Relaxed point defects in MgAl2Ga2ZnTe2Se6 (P2)

Each is one defect in a periodic cell, named by the atoms that it adds and removes. Nearby atoms may have rearranged, and its site needn't be the most stable one. Unless it was free, the lattice is the bulk crystal's, which may come from another functional.

Al in place of one Mg atom (Al17Ga16Mg7Se48Te16Zn8, charge +1), relaxed in r2SCAN+rVV10:
112
Lattice="11.5158 -10.963 0.0295 -11.5158 -10.963 -0.0295 -0.1695 -10.963 -11.544" pbc="T T T"
Mg -5.922 -21.891 -11.551
Ga -0.169 -27.574 -11.543
Al 8.503 -19.218 -11.468
Ga 5.612 -16.671 -11.513
Te -4.325 -26.007 -10.263
Te 1.454 -15.088 -10.283
Te 1.433 -25.992 -10.246
Te -4.359 -15.088 -10.248
Se -1.497 -29.004 -10.075
Se -7.426 -23.368 -10.081
Se -10.245 -20.574 -10.14
Se -7.338 -18.093 -10.128
Se -1.529 -18.101 -10.101
Se 4.241 -18.098 -10.094
Se -1.574 -12.329 -10.117
Se -1.66 -23.348 -10.035
Se 4.104 -23.344 -10.026
Se -4.406 -20.504 -10.012
Se 1.359 -20.508 -10.005
Se 7.119 -20.489 -10.001
Ga -5.89 -24.653 -8.672
Ga -0.128 -24.64 -8.652
Al -3.009 -21.921 -8.663
Al 8.518 -21.877 -8.655
Zn -8.78 -16.66 -8.672
Zn -3.012 -16.705 -8.662
Ga -0.081 -13.739 -8.685
Al 2.734 -11.007 -8.673
Ga 5.622 -24.65 -8.646
Al 2.752 -21.918 -8.649
Zn 2.768 -16.698 -8.647
Zn 8.505 -16.654 -8.611
Se -7.41 -20.519 -7.368
Se 1.412 -23.352 -7.273
Se -4.37 -23.341 -7.29
Se -1.609 -20.516 -7.301
Se 4.15 -20.517 -7.283
Se -4.321 -12.385 -7.332
Se 1.383 -12.399 -7.29
Se -1.596 -9.533 -7.322
Se -10.253 -18.065 -7.237
Se -4.485 -18.101 -7.207
Se 1.274 -18.087 -7.211
Se 7.03 -18.076 -7.195
Te -1.68 -25.996 -7.051
Te 4.072 -15.054 -7.054
Te -7.439 -15.049 -7.069
Te -1.688 -15.042 -7.094
Mg -5.843 -21.872 -5.786
Mg -0.075 -21.903 -5.776
Mg 5.672 -21.924 -5.757
Al -2.949 -19.264 -5.765
Al 2.797 -19.257 -5.762
Ga -5.842 -16.658 -5.786
Ga -0.075 -16.64 -5.787
Ga 5.672 -16.65 -5.757
Mg -0.096 -10.94 -5.767
Al -2.967 -8.294 -5.784
Al 2.78 -8.302 -5.78
Ga -0.096 -5.678 -5.759
Te 7.272 -15.054 -4.46
Te -9.998 -15.044 -4.48
Te -4.246 -15.048 -4.503
Te 1.51 -15.033 -4.493
Se -7.202 -18.101 -4.367
Se -1.555 -23.363 -4.254
Se -1.434 -18.063 -4.337
Se 4.313 -18.075 -4.319
Se -1.582 -12.39 -4.27
Se 4.2 -12.378 -4.253
Se -4.319 -9.553 -4.262
Se -1.445 -7.124 -4.334
Se -4.275 -20.517 -4.206
Se 1.426 -20.495 -4.224
Se -7.366 -12.386 -4.242
Se 1.44 -9.552 -4.244
Al 2.826 -21.877 -2.861
Zn -2.903 -16.657 -2.898
Zn 2.839 -16.655 -2.901
Ga -5.792 -13.687 -2.898
Ga -0.04 -13.676 -2.891
Ga 5.718 -13.689 -2.871
Al -2.923 -10.955 -2.896
Al 2.838 -10.958 -2.882
Zn -2.939 -5.737 -2.898
Zn 2.843 -5.744 -2.882
Ga -0.09 -2.777 -2.86
Al 8.611 -11.007 -2.842
Se 1.326 -18.043 -1.468
Se -4.276 -12.38 -1.518
Se 1.49 -12.384 -1.508
Se 7.254 -12.403 -1.462
Se -10.114 -12.328 -1.458
Se -7.289 -9.528 -1.544
Se -1.528 -9.547 -1.54
Se 4.238 -9.541 -1.534
Se -4.413 -7.137 -1.452
Se -1.441 -20.574 -1.434
Se -4.348 -18.093 -1.446
Se 1.358 -7.139 -1.445
Te -7.328 -15.089 -1.327
Te -1.6 -15.027 -1.295
Te 4.155 -15.044 -1.28
Te -1.624 -4.127 -1.264
Al 0 -21.922 0
Al 2.843 -19.22 -0.047
Mg 0 -10.936 0.001
Mg 5.752 -10.928 0.009
Al -2.883 -8.307 -0.007
Al 2.883 -8.306 0.004
Ga -5.782 -5.71 -0.032
Ga 0 -5.727 -0.001

Ga in place of one Mg atom (Al16Ga17Mg7Se48Te16Zn8, charge +1), relaxed in r2SCAN+rVV10:
112
Lattice="11.5158 -10.963 0.0295 -11.5158 -10.963 -0.0295 -0.1695 -10.963 -11.544" pbc="T T T"
Mg -5.924 -21.891 -11.553
Al 8.507 -19.22 -11.475
Ga 5.611 -16.673 -11.512
Te -4.326 -26.007 -10.264
Te 1.452 -15.087 -10.282
Te 1.432 -25.993 -10.248
Te -4.359 -15.089 -10.249
Se -1.498 -29.005 -10.078
Se -7.428 -23.368 -10.084
Se -10.251 -20.553 -10.118
Se -7.338 -18.093 -10.13
Se -1.53 -18.101 -10.103
Se 4.24 -18.1 -10.093
Se -1.596 -12.349 -10.12
Se -1.661 -23.348 -10.037
Se 4.104 -23.343 -10.028
Se -4.407 -20.505 -10.013
Se 1.359 -20.509 -10.006
Se 7.125 -20.49 -10.006
Ga -5.892 -24.652 -8.674
Ga -0.129 -24.64 -8.655
Al -3.009 -21.921 -8.664
Al 8.52 -21.876 -8.655
Zn -8.78 -16.66 -8.674
Zn -3.013 -16.706 -8.662
Ga -0.086 -13.736 -8.69
Al 2.734 -11.004 -8.677
Ga 5.621 -24.649 -8.649
Al 2.752 -21.918 -8.65
Zn 2.767 -16.697 -8.648
Zn 8.505 -16.656 -8.613
Se -7.409 -20.521 -7.368
Se 1.41 -23.352 -7.274
Se -4.372 -23.341 -7.293
Se -1.609 -20.517 -7.301
Se 4.15 -20.518 -7.284
Se -4.322 -12.384 -7.334
Se 1.38 -12.397 -7.297
Se -1.595 -9.532 -7.323
Se -10.254 -18.066 -7.238
Se -4.485 -18.103 -7.209
Se 1.275 -18.088 -7.212
Se 7.029 -18.077 -7.198
Te -1.68 -25.996 -7.053
Te 4.072 -15.055 -7.055
Te -7.439 -15.049 -7.072
Te -1.686 -15.045 -7.095
Mg -5.843 -21.873 -5.787
Mg -0.076 -21.904 -5.776
Mg 5.672 -21.924 -5.757
Al -2.949 -19.265 -5.766
Al 2.797 -19.258 -5.762
Ga -5.842 -16.66 -5.788
Ga 5.672 -16.651 -5.758
Ga -0.073 -16.642 -5.787
Mg -0.096 -10.941 -5.769
Al -2.969 -8.295 -5.786
Al 2.78 -8.303 -5.781
Ga -0.097 -5.679 -5.76
Te 7.272 -15.055 -4.461
Te -9.999 -15.046 -4.481
Te -4.247 -15.048 -4.503
Te 1.51 -15.034 -4.492
Se -7.202 -18.102 -4.368
Se -1.553 -23.362 -4.25
Se -1.434 -18.064 -4.338
Se 4.313 -18.076 -4.319
Se -1.582 -12.39 -4.271
Se 4.2 -12.378 -4.253
Se -4.32 -9.554 -4.262
Se -1.446 -7.125 -4.336
Se -4.275 -20.519 -4.208
Se 1.424 -20.494 -4.224
Se -7.366 -12.385 -4.242
Se 1.44 -9.554 -4.246
Al 2.823 -21.877 -2.863
Zn -2.904 -16.658 -2.9
Zn 2.839 -16.656 -2.901
Ga -5.793 -13.686 -2.897
Ga -0.041 -13.676 -2.891
Ga 5.72 -13.689 -2.872
Al -2.923 -10.956 -2.897
Al 2.838 -10.958 -2.882
Zn -2.939 -5.737 -2.898
Zn 2.842 -5.745 -2.883
Ga -0.086 -2.773 -2.858
Al 8.612 -11.004 -2.84
Se -1.435 -20.554 -1.458
Se 1.326 -18.044 -1.469
Se -4.277 -12.379 -1.519
Se 1.491 -12.384 -1.508
Se 7.256 -12.403 -1.462
Se -10.094 -12.348 -1.457
Se -7.295 -9.529 -1.542
Se -1.528 -9.547 -1.541
Se 4.238 -9.542 -1.534
Se -4.414 -7.14 -1.454
Se -4.349 -18.093 -1.447
Se 1.357 -7.14 -1.444
Te -7.328 -15.09 -1.327
Te -1.6 -15.028 -1.296
Te 4.157 -15.045 -1.282
Te -1.623 -4.128 -1.266
Al 2.838 -19.222 -0.044
Ga 0.001 -16.613 -0.001
Mg -0.001 -10.936 0
Mg 5.752 -10.928 0.008
Al -2.884 -8.308 -0.008
Al 2.882 -8.307 0.004
Ga -5.781 -5.711 -0.034
Ga 0 -5.726 -0.002
Ga -0.001 0.001 0

Mg in place of one Al atom (Al15Ga16Mg9Se48Te16Zn8, charge -1), relaxed in r2SCAN+rVV10:
112
Lattice="11.5158 -10.963 0.0295 -11.5158 -10.963 -0.0295 -0.1695 -10.963 -11.544" pbc="T T T"
Mg -5.939 -21.919 -11.556
Mg -0.17 -32.84 -11.538
Mg 5.59 -21.901 -11.525
Al 2.707 -19.26 -11.534
Ga -0.168 -16.644 -11.527
Ga 5.592 -16.649 -11.526
Te -4.306 -26.041 -10.264
Te -4.341 -15.071 -10.266
Te 1.425 -26.036 -10.243
Se -7.317 -18.103 -10.162
Te 1.401 -15.032 -10.225
Se -1.537 -29.045 -10.125
Se -7.355 -23.429 -10.135
Se -10.255 -20.419 -10.107
Se -1.539 -18.086 -10.116
Se 4.22 -18.074 -10.094
Se 4.102 -23.355 -10.019
Se -1.655 -23.349 -10.034
Se -4.407 -20.513 -10.022
Se 1.353 -20.512 -10.003
Se 7.108 -20.508 -9.987
Se -1.662 -12.39 -10.036
Ga -0.132 -24.666 -8.662
Ga -5.871 -24.631 -8.73
Mg -8.764 -21.898 -8.68
Al -3.014 -21.92 -8.661
Al 2.752 -21.922 -8.651
Zn -8.768 -16.719 -8.683
Zn -3.016 -16.697 -8.662
Ga -5.887 -13.704 -8.669
Al 8.516 -21.92 -8.64
Zn 2.75 -16.655 -8.649
Zn 8.513 -16.696 -8.64
Ga -0.145 -13.668 -8.6
Se -4.353 -23.353 -7.297
Se 1.397 -23.353 -7.286
Se -1.607 -20.506 -7.314
Se 4.15 -20.51 -7.297
Se -7.275 -20.415 -7.254
Se -4.363 -12.385 -7.3
Se -1.606 -9.548 -7.308
Se -10.217 -18.104 -7.203
Se -4.483 -18.083 -7.208
Se 1.279 -18.076 -7.209
Se 7.037 -18.089 -7.188
Se 1.339 -12.464 -7.198
Te -1.672 -26.04 -7.064
Te -7.442 -15.079 -7.089
Te -1.706 -15.086 -7.068
Te 4.106 -15.038 -7.074
Mg -5.846 -21.877 -5.794
Mg -0.09 -21.9 -5.777
Mg 5.671 -21.904 -5.754
Al -2.961 -19.264 -5.776
Al 2.792 -19.261 -5.768
Ga -5.839 -16.653 -5.768
Ga -0.088 -16.649 -5.772
Ga 5.673 -16.645 -5.771
Mg -0.077 -10.956 -5.774
Al -2.963 -8.311 -5.779
Ga -0.065 -5.703 -5.767
Al 2.855 -8.311 -5.73
Te -10.002 -15.051 -4.496
Te 7.271 -15.054 -4.458
Te -4.248 -15.042 -4.478
Te 1.516 -15.039 -4.5
Se -1.576 -23.347 -4.265
Se -7.186 -18.051 -4.301
Se -1.441 -18.084 -4.334
Se 4.31 -18.071 -4.334
Se -7.333 -12.391 -4.279
Se -1.578 -12.39 -4.264
Se -1.446 -7.124 -4.338
Se -4.314 -20.506 -4.242
Se 1.44 -20.515 -4.242
Se 4.193 -12.385 -4.25
Se -4.319 -9.552 -4.245
Se 1.445 -9.548 -4.225
Ga -0.046 -24.648 -2.886
Al -2.921 -21.911 -2.893
Al 2.837 -21.92 -2.875
Zn -2.925 -16.686 -2.894
Zn 2.822 -16.661 -2.9
Ga -5.809 -13.692 -2.886
Ga -0.04 -13.693 -2.898
Ga 5.713 -13.686 -2.871
Al -2.922 -10.968 -2.892
Al 2.837 -10.958 -2.88
Zn -2.923 -5.727 -2.893
Zn 2.848 -5.7 -2.858
Se -7.289 -9.545 -1.56
Se -1.53 -20.503 -1.544
Se -4.409 -18.086 -1.455
Se 1.338 -18.052 -1.49
Se -10.039 -12.384 -1.539
Se -4.268 -12.389 -1.524
Se 1.485 -12.39 -1.51
Se 7.245 -12.382 -1.495
Se -1.525 -9.55 -1.54
Se 4.232 -9.55 -1.514
Se -4.402 -7.126 -1.451
Se 1.358 -7.109 -1.426
Te 4.159 -15.055 -1.288
Te -7.358 -15.046 -1.286
Te -1.598 -15.049 -1.307
Te -1.597 -4.096 -1.298
Al 2.812 -19.274 -0.029
Ga -0.005 -16.656 -0.019
Mg -0.001 -10.94 -0.002
Al -2.885 -8.311 -0.009
Al 8.627 -8.302 0.017
Ga -5.777 -5.703 -0.018

One Zn vacancy (Al16Ga16Mg8Se48Te16Zn7, charge -2), relaxed in r2SCAN+rVV10:
111
Lattice="11.5158 -10.963 0.0295 -11.5158 -10.963 -0.0295 -0.1695 -10.963 -11.544" pbc="T T T"
Mg -0.147 -32.855 -11.538
Ga -0.093 -27.575 -11.508
Mg -0.168 -21.95 -11.527
Mg 5.586 -21.936 -11.505
Al 2.705 -19.278 -11.535
Al 8.47 -19.258 -11.517
Ga -5.952 -16.746 -11.527
Ga -0.179 -16.661 -11.542
Te -4.326 -26.033 -10.254
Te -4.355 -15.081 -10.268
Te 1.416 -15.061 -10.236
Se -1.531 -29.039 -10.13
Te 1.497 -26.163 -10.122
Se -10.13 -20.499 -10.068
Se -7.301 -18.075 -10.133
Se -1.528 -18.094 -10.108
Se 4.224 -18.088 -10.096
Se -1.673 -23.372 -10.031
Se 4.122 -23.379 -9.997
Se -7.412 -23.337 -10.049
Se -4.395 -20.505 -10.014
Se 1.361 -20.532 -10.005
Se 7.117 -20.523 -9.996
Se -1.648 -12.384 -10.038
Ga -0.091 -24.741 -8.733
Ga -5.878 -24.645 -8.682
Al -8.764 -21.891 -8.679
Al -3.002 -21.93 -8.672
Zn -3.04 -16.694 -8.678
Al -3.012 -10.971 -8.655
Al 2.751 -21.965 -8.649
Zn 2.752 -16.69 -8.648
Zn 8.545 -16.691 -8.617
Ga -5.924 -13.782 -8.595
Ga -0.134 -13.683 -8.643
Se 1.379 -23.377 -7.301
Se -4.365 -23.343 -7.288
Se -7.397 -20.5 -7.291
Se -1.612 -20.523 -7.302
Se 4.145 -20.532 -7.294
Se -4.343 -12.412 -7.297
Se 1.4 -12.373 -7.278
Se -1.617 -9.547 -7.315
Se -10.228 -18.075 -7.226
Se -4.482 -18.078 -7.196
Se 1.279 -18.09 -7.202
Se 7.031 -18.095 -7.192
Te -7.512 -15.212 -7.214
Te -1.657 -26.04 -7.057
Te -1.684 -15.073 -7.071
Te 4.089 -15.061 -7.059
Mg -5.865 -21.888 -5.786
Mg -0.083 -21.934 -5.791
Al -2.964 -19.257 -5.78
Al 2.801 -19.278 -5.764
Ga -0.083 -16.656 -5.765
Ga 5.686 -16.661 -5.756
Ga -5.921 -16.614 -5.82
Mg -5.843 -10.986 -5.8
Mg -0.069 -10.9 -5.764
Al -2.965 -8.31 -5.771
Al 2.732 -8.248 -5.758
Ga -0.059 -5.781 -5.802
Te -10.013 -15.077 -4.531
Te -4.26 -15.08 -4.488
Te 1.515 -15.06 -4.472
Te 7.28 -15.056 -4.468
Se -1.567 -23.364 -4.258
Se 1.441 -20.536 -4.251
Se -7.194 -18.098 -4.338
Se -1.437 -18.091 -4.331
Se 4.309 -18.078 -4.326
Se -7.342 -12.432 -4.303
Se -1.555 -12.385 -4.268
Se -4.323 -9.58 -4.26
Se -1.469 -7.133 -4.317
Se -4.308 -20.52 -4.248
Se 4.194 -12.395 -4.24
Se 1.454 -9.564 -4.192
Zn -2.922 -16.684 -2.891
Ga -5.798 -13.699 -2.909
Ga -0.045 -13.7 -2.874
Ga 5.705 -13.727 -2.86
Al -8.672 -10.988 -2.927
Al -2.921 -10.974 -2.893
Al 2.829 -10.988 -2.859
Al 8.594 -10.974 -2.862
Zn -2.921 -5.734 -2.892
Zn 2.843 -5.722 -2.905
Ga -0.03 -2.766 -2.894
Zn 2.833 -16.686 -2.849
Se -7.296 -9.565 -1.594
Se -1.532 -20.523 -1.533
Se -10.036 -12.395 -1.544
Se -4.289 -12.382 -1.516
Se 1.5 -12.431 -1.482
Se 7.241 -12.4 -1.493
Se -1.516 -9.582 -1.526
Se 4.233 -9.575 -1.503
Se -4.373 -7.134 -1.469
Se -4.406 -18.093 -1.449
Se 1.351 -18.096 -1.446
Se 1.365 -7.116 -1.429
Te -7.356 -15.06 -1.31
Te -1.584 -15.078 -1.295
Te 4.174 -15.078 -1.255
Te -1.606 -4.094 -1.286
Mg -5.774 -10.898 -0.017
Al -2.875 -8.31 -0.017
Al -8.574 -8.248 -0.028
Ga 5.759 -5.692 0.014
